Relaxed structures from a DFT study of an adlayer of CHC on Si-terminated tetragonal WSi2(112)

They can include metastable forms and reference structures, such as a clean host or a free molecule. Learned potentials proposed many of the starting structures, and made any amorphous part.

A slab (C36H18Si60W24), relaxed in rev-vdW-DF2 with the first 48 atoms held:
138
Lattice="12.8777 0 0 -3.2607 9.6582 0 0 0 27.5" pbc="T T F"
Si 3.079 3.092 6
Si 9.518 3.092 6
Si -0.154 6.311 6
Si 6.285 6.311 6
Si 3.051 9.531 6
Si 9.49 9.531 6
Si 5.51 2.3 6.67
Si 11.949 2.3 6.67
Si 2.276 5.519 6.67
Si 8.715 5.519 6.67
Si -0.957 8.739 6.67
Si 5.482 8.739 6.67
W 1.479 1.485 7.322
W 7.918 1.485 7.322
W 4.685 4.705 7.322
W 11.124 4.705 7.322
W 1.451 7.924 7.322
W 7.89 7.924 7.322
Si 3.887 0.671 7.973
Si 10.326 0.671 7.973
Si 0.654 3.89 7.973
Si 7.093 3.89 7.973
Si 3.86 7.109 7.973
Si 10.299 7.109 7.973
Si 3.085 3.098 8.643
Si 9.524 3.098 8.643
Si -0.148 6.317 8.643
Si 6.29 6.317 8.643
Si 3.057 9.537 8.643
Si 9.496 9.537 8.643
W 5.493 2.283 9.294
W 11.932 2.283 9.294
W 2.26 5.503 9.294
W 8.699 5.503 9.294
W -0.973 8.722 9.294
W 5.465 8.722 9.294
Si 1.462 1.468 9.946
Si 7.901 1.468 9.946
Si 4.668 4.688 9.946
Si 11.107 4.688 9.946
Si 1.435 7.907 9.946
Si 7.874 7.907 9.946
Si 3.893 0.676 10.616
Si 10.332 0.676 10.616
Si 0.66 3.896 10.616
Si 7.099 3.896 10.616
Si 3.866 7.115 10.616
Si 10.304 7.115 10.616
W 3.061 3.06 11.221
W 6.267 6.279 11.221
W 9.473 9.499 11.22
W 9.508 3.093 11.35
W -0.164 6.313 11.35
W 3.042 9.532 11.349
Si 5.468 2.324 11.976
Si 11.933 2.25 12.018
Si 2.26 5.47 12.018
Si 8.674 5.544 11.976
Si 5.466 8.689 12.018
Si -0.999 8.763 11.976
Si 7.958 1.427 12.525
Si 1.461 1.456 12.499
Si 11.163 4.647 12.525
Si 4.667 4.676 12.499
Si 1.492 7.867 12.525
Si 7.872 7.895 12.499
W 10.451 0.573 13.171
W 0.778 3.793 13.171
W 3.984 7.012 13.171
W 3.916 0.857 13.293
W 7.121 4.076 13.292
W 10.327 7.296 13.294
Si 9.346 2.834 14.048
Si -0.326 6.054 14.049
Si 2.88 9.273 14.048
C 7.601 1.966 14.347
Si 2.995 3.174 14.344
C 10.805 5.186 14.347
Si 6.2 6.393 14.345
C 1.134 8.406 14.346
Si 9.406 9.613 14.345
C 0.875 1.558 14.357
C 4.082 4.778 14.358
C 7.287 7.996 14.359
C 2.179 0.939 14.849
C 5.385 4.157 14.848
C 8.59 7.375 14.85
Si 5.614 2.282 14.853
Si 8.818 5.5 14.851
Si -0.852 8.722 14.854
C 7.503 0.596 15.008
C 10.708 3.816 15.008
C 1.035 7.036 15.008
C 10.323 1.222 15.153
Si -0.478 2.799 15.237
C 0.649 4.442 15.153
Si 2.727 6.018 15.238
C 3.856 7.661 15.153
Si 5.934 9.238 15.239
H 2.481 1.194 15.87
H 5.689 4.41 15.869
H 8.893 7.628 15.871
H 7.173 0.641 16.062
H 10.38 3.86 16.062
H 0.707 7.081 16.062
C 3.009 3.044 16.207
C 6.209 6.262 16.207
C 9.421 9.48 16.208
C 0.397 4.74 16.349
C 10.076 1.519 16.35
C 3.609 7.958 16.35
C 5.851 2.043 16.702
C 9.043 5.249 16.7
C -0.612 8.486 16.703
C -0.422 2.555 17.1
C 2.773 5.777 17.102
C 5.988 8.996 17.102
H 9.9 1.879 17.341
H 0.214 5.102 17.338
H 3.434 8.317 17.342
C 3.041 2.847 17.407
C 6.226 6.063 17.407
C 9.451 9.277 17.407
C 6.158 1.98 17.881
C 9.333 5.168 17.883
C -0.303 8.428 17.882
C -0.433 2.621 18.319
C 2.748 5.848 18.32
C 5.975 9.064 18.321
H 3.087 2.7 18.465
H 6.258 5.914 18.466
H 9.495 9.124 18.464
H 6.403 1.932 18.923
H 9.562 5.103 18.927
H -0.056 8.385 18.923
H -0.422 2.627 19.39
H 2.746 5.857 19.391
H 5.985 9.071 19.392

A slab (C36H18Si60W24), relaxed in rev-vdW-DF2 with the first 48 atoms held:
138
Lattice="12.8777 0 0 -3.2607 9.6582 0 0 0 27.5" pbc="T T F"
Si 3.079 3.092 6
Si 9.518 3.092 6
Si -0.154 6.311 6
Si 6.285 6.311 6
Si 3.051 9.531 6
Si 9.49 9.531 6
Si 5.51 2.3 6.67
Si 11.949 2.3 6.67
Si 2.276 5.519 6.67
Si 8.715 5.519 6.67
Si -0.957 8.739 6.67
Si 5.482 8.739 6.67
W 1.479 1.485 7.322
W 7.918 1.485 7.322
W 4.685 4.705 7.322
W 11.124 4.705 7.322
W 1.451 7.924 7.322
W 7.89 7.924 7.322
Si 3.887 0.671 7.973
Si 10.326 0.671 7.973
Si 0.654 3.89 7.973
Si 7.093 3.89 7.973
Si 3.86 7.109 7.973
Si 10.299 7.109 7.973
Si 3.085 3.098 8.643
Si 9.524 3.098 8.643
Si -0.148 6.317 8.643
Si 6.29 6.317 8.643
Si 3.057 9.537 8.643
Si 9.496 9.537 8.643
W 5.493 2.283 9.294
W 11.932 2.283 9.294
W 2.26 5.503 9.294
W 8.699 5.503 9.294
W -0.973 8.722 9.294
W 5.465 8.722 9.294
Si 1.462 1.468 9.946
Si 7.901 1.468 9.946
Si 4.668 4.688 9.946
Si 11.107 4.688 9.946
Si 1.435 7.907 9.946
Si 7.874 7.907 9.946
Si 3.893 0.676 10.616
Si 10.332 0.676 10.616
Si 0.66 3.896 10.616
Si 7.099 3.896 10.616
Si 3.866 7.115 10.616
Si 10.304 7.115 10.616
W 3.061 3.06 11.221
W 6.267 6.279 11.22
W 9.473 9.499 11.22
W 9.508 3.093 11.349
W -0.164 6.312 11.35
W 3.041 9.532 11.349
Si 5.468 2.324 11.976
Si 11.932 2.25 12.018
Si 2.26 5.47 12.018
Si 8.674 5.544 11.976
Si 5.466 8.689 12.018
Si -0.999 8.763 11.976
Si 7.958 1.427 12.525
Si 1.461 1.456 12.499
Si 11.163 4.647 12.525
Si 4.667 4.676 12.499
Si 1.491 7.867 12.525
Si 7.872 7.895 12.499
W 10.45 0.573 13.171
W 0.778 3.793 13.171
W 3.984 7.012 13.172
W 3.915 0.857 13.292
W 7.121 4.076 13.293
W 10.327 7.295 13.293
Si 9.346 2.834 14.048
Si -0.326 6.053 14.049
Si 2.88 9.272 14.049
C 7.6 1.966 14.347
Si 2.994 3.174 14.344
C 10.806 5.185 14.346
Si 6.201 6.393 14.345
C 1.134 8.406 14.347
Si 9.406 9.612 14.344
C 0.875 1.558 14.359
C 4.081 4.777 14.358
C 7.287 7.996 14.357
C 2.179 0.939 14.85
C 5.384 4.156 14.848
C 8.59 7.377 14.848
Si 5.613 2.28 14.852
Si 8.82 5.501 14.853
Si -0.852 8.721 14.853
C 7.502 0.596 15.009
C 10.708 3.815 15.008
C 1.035 7.036 15.008
C 10.323 1.222 15.153
Si -0.478 2.799 15.239
C 0.649 4.441 15.153
Si 2.727 6.019 15.239
C 3.856 7.66 15.154
Si 5.934 9.237 15.237
H 2.482 1.192 15.87
H 5.687 4.409 15.869
H 8.892 7.63 15.869
H 7.173 0.64 16.063
H 10.379 3.86 16.063
H 0.707 7.081 16.063
C 3.006 3.044 16.207
C 6.212 6.259 16.208
C 9.421 9.48 16.207
C 0.399 4.739 16.349
C 10.074 1.517 16.35
C 3.607 7.958 16.35
C 5.842 2.034 16.701
C 9.056 5.262 16.702
C -0.613 8.485 16.702
C -0.426 2.555 17.102
C 2.775 5.778 17.102
C 5.988 8.992 17.1
H 9.896 1.876 17.341
H 0.219 5.096 17.34
H 3.429 8.32 17.341
C 3.031 2.847 17.408
C 6.239 6.055 17.407
C 9.453 9.279 17.406
C 6.142 1.964 17.881
C 9.361 5.2 17.881
C -0.302 8.429 17.881
C -0.443 2.622 18.321
C 2.752 5.848 18.321
C 5.978 9.056 18.319
H 3.07 2.702 18.467
H 6.279 5.902 18.465
H 9.498 9.129 18.464
H 6.381 1.906 18.924
H 9.606 5.152 18.923
H -0.051 8.385 18.921
H -0.437 2.628 19.392
H 2.75 5.858 19.392
H 5.991 9.061 19.39

A slab (C36H18Si60W24), relaxed in rev-vdW-DF2 with the first 48 atoms held:
138
Lattice="12.8777 0 0 -3.2607 9.6582 0 0 0 27.5" pbc="T T F"
Si 3.079 3.092 6
Si 9.518 3.092 6
Si -0.154 6.311 6
Si 6.285 6.311 6
Si 3.051 9.531 6
Si 9.49 9.531 6
Si 5.51 2.3 6.67
Si 11.949 2.3 6.67
Si 2.276 5.519 6.67
Si 8.715 5.519 6.67
Si -0.957 8.739 6.67
Si 5.482 8.739 6.67
W 1.479 1.485 7.322
W 7.918 1.485 7.322
W 4.685 4.705 7.322
W 11.124 4.705 7.322
W 1.451 7.924 7.322
W 7.89 7.924 7.322
Si 3.887 0.671 7.973
Si 10.326 0.671 7.973
Si 0.654 3.89 7.973
Si 7.093 3.89 7.973
Si 3.86 7.109 7.973
Si 10.299 7.109 7.973
Si 3.085 3.098 8.643
Si 9.524 3.098 8.643
Si -0.148 6.317 8.643
Si 6.29 6.317 8.643
Si 3.057 9.537 8.643
Si 9.496 9.537 8.643
W 5.493 2.283 9.294
W 11.932 2.283 9.294
W 2.26 5.503 9.294
W 8.699 5.503 9.294
W -0.973 8.722 9.294
W 5.465 8.722 9.294
Si 1.462 1.468 9.946
Si 7.901 1.468 9.946
Si 4.668 4.688 9.946
Si 11.107 4.688 9.946
Si 1.435 7.907 9.946
Si 7.874 7.907 9.946
Si 3.893 0.676 10.616
Si 10.332 0.676 10.616
Si 0.66 3.896 10.616
Si 7.099 3.896 10.616
Si 3.866 7.115 10.616
Si 10.304 7.115 10.616
W 3.068 3.094 11.224
W 9.509 3.094 11.223
W -0.178 6.268 11.274
W 6.261 6.268 11.274
W 3.065 9.537 11.301
W 9.504 9.537 11.302
Si -0.934 8.73 11.865
Si 5.504 8.729 11.866
Si 5.428 2.319 12.03
Si 11.867 2.317 12.029
Si 2.266 5.42 12.132
Si 8.706 5.421 12.127
Si 1.491 7.821 12.415
Si 7.93 7.82 12.415
Si 1.535 1.561 12.479
Si 7.976 1.559 12.478
Si 11.078 4.711 12.649
Si 4.64 4.71 12.654
W 3.871 0.582 13.178
W 10.31 0.579 13.179
W 3.919 7.33 13.248
W 10.361 7.327 13.247
W 0.688 3.827 13.331
W 7.134 3.827 13.326
Si 6.352 0.095 13.806
Si 12.792 0.091 13.806
Si 6.583 6.249 14.168
Si 0.136 6.255 14.166
C 0.966 8.108 14.239
C 7.405 8.104 14.24
C 4.479 4.177 14.541
C 10.929 4.175 14.541
C 1.041 1.484 14.567
C 7.481 1.488 14.565
C 2.531 1.186 14.747
C 8.97 1.185 14.746
Si 2.815 3.285 14.732
Si 9.261 3.283 14.727
C 2.363 8.223 14.734
C 8.802 8.223 14.734
Si 5.607 8.648 14.688
Si -0.831 8.652 14.688
C -0.686 3.661 15.144
C 5.749 3.663 15.134
Si 3.843 5.839 15.123
Si 10.28 5.835 15.12
H 2.845 1.08 15.797
H 9.283 1.079 15.796
H 2.554 8.246 15.81
H 8.994 8.242 15.81
Si 6.289 2.109 15.949
H -0.354 4.337 15.948
H 6.083 4.338 15.937
Si -0.148 2.104 15.953
C 0.138 6.244 16.032
C 6.577 6.24 16.034
C -1.276 8.837 16.454
C 5.164 8.837 16.454
C 3.03 3.158 16.559
C 9.475 3.157 16.554
C 5.235 0.781 16.663
C 11.672 0.777 16.665
C 3.53 6.097 16.903
C 9.97 6.093 16.901
C 0.301 6.187 17.241
C 6.737 6.187 17.243
C 1.432 9.616 17.382
C 7.87 9.611 17.382
C -1.758 9.164 17.523
C 4.681 9.168 17.522
C 0.426 2.656 17.63
C 6.865 2.664 17.625
C 3.514 3.002 17.666
C 9.952 2.999 17.664
H 0.939 8.842 17.931
H 7.378 8.836 17.932
C 3.296 6.349 18.07
C 9.732 6.346 18.067
H 0.391 6.083 18.302
H 6.822 6.086 18.304
H -2.176 9.469 18.462
H 4.264 9.474 18.46
H 3.909 2.87 18.653
H 10.341 2.866 18.652
C 0.463 3.015 18.794
C 6.904 3.022 18.788
H 9.538 6.55 19.1
H 3.104 6.552 19.104
H 0.572 3.348 19.806
H 7.016 3.356 19.8

A slab (Si60W24), relaxed in rev-vdW-DF2 with the first 48 atoms held:
84
Lattice="12.8777 0 0 -3.2607 9.6582 0 0 0 27.5" pbc="T T F"
Si 3.079 3.092 6
Si 9.518 3.092 6
Si -0.154 6.311 6
Si 6.285 6.311 6
Si 3.051 9.531 6
Si 9.49 9.531 6
Si 5.51 2.3 6.67
Si 11.949 2.3 6.67
Si 2.276 5.519 6.67
Si 8.715 5.519 6.67
Si -0.957 8.739 6.67
Si 5.482 8.739 6.67
W 1.479 1.485 7.322
W 7.918 1.485 7.322
W 4.685 4.705 7.322
W 11.124 4.705 7.322
W 1.451 7.924 7.322
W 7.89 7.924 7.322
Si 3.887 0.671 7.973
Si 10.326 0.671 7.973
Si 0.654 3.89 7.973
Si 7.093 3.89 7.973
Si 3.86 7.109 7.973
Si 10.299 7.109 7.973
Si 3.085 3.098 8.643
Si 9.524 3.098 8.643
Si -0.148 6.317 8.643
Si 6.29 6.317 8.643
Si 3.057 9.537 8.643
Si 9.496 9.537 8.643
W 5.493 2.283 9.294
W 11.932 2.283 9.294
W 2.26 5.503 9.294
W 8.699 5.503 9.294
W -0.973 8.722 9.294
W 5.465 8.722 9.294
Si 1.462 1.468 9.946
Si 7.901 1.468 9.946
Si 4.668 4.688 9.946
Si 11.107 4.688 9.946
Si 1.435 7.907 9.946
Si 7.874 7.907 9.946
Si 3.893 0.676 10.616
Si 10.332 0.676 10.616
Si 0.66 3.896 10.616
Si 7.099 3.896 10.616
Si 3.866 7.115 10.616
Si 10.304 7.115 10.616
W 3.077 3.09 11.27
W 9.516 3.09 11.27
W -0.156 6.31 11.27
W 6.283 6.31 11.27
W 3.05 9.529 11.27
W 9.489 9.529 11.27
Si 5.504 2.299 11.881
Si 11.943 2.299 11.881
Si 2.271 5.518 11.881
Si 8.71 5.519 11.881
Si -0.962 8.738 11.881
Si 5.477 8.738 11.881
Si 1.464 1.457 12.763
Si 7.903 1.456 12.763
Si 4.67 4.676 12.764
Si 11.109 4.676 12.763
Si 1.437 7.895 12.763
Si 7.876 7.895 12.764
W 3.917 0.704 13.177
W 10.356 0.704 13.177
W 0.684 3.923 13.177
W 7.123 3.923 13.177
W 3.889 7.143 13.177
W 10.329 7.143 13.177
Si 3.087 3.054 13.885
Si 9.526 3.053 13.885
Si -0.146 6.273 13.885
Si 6.293 6.273 13.885
Si 3.059 9.492 13.885
Si 9.499 9.492 13.885
Si -0.737 2.22 14.387
Si 5.701 2.221 14.387
Si 2.468 5.441 14.387
Si 8.908 5.44 14.387
Si -0.764 8.659 14.387
Si 5.674 8.659 14.387
